Relaxed crystal structures

U2OsC2 (I4/mmm), relaxed in PBE:
{"group": "I4/mmm", "cell": {"a": 3.455, "c": 12.491}, "sites": [["Os", "2a", 0, 0, 0], ["U", "4e", 0, 0, 0.3544], ["C", "4e", 0, 0, 0.1709]]}

AcUC2H (Imma), relaxed in PBE:
{"group": "Imma", "cell": {"a": 6.215, "b": 8.439, "c": 6.252}, "sites": [["Ac", "4e", 0, 0.25, 0.4952], ["U", "4a", 0, 0, 0], ["C", "8g", 0.25, 0.0295, 0.25], ["H", "4e", 0, 0.25, 0.9163]]}
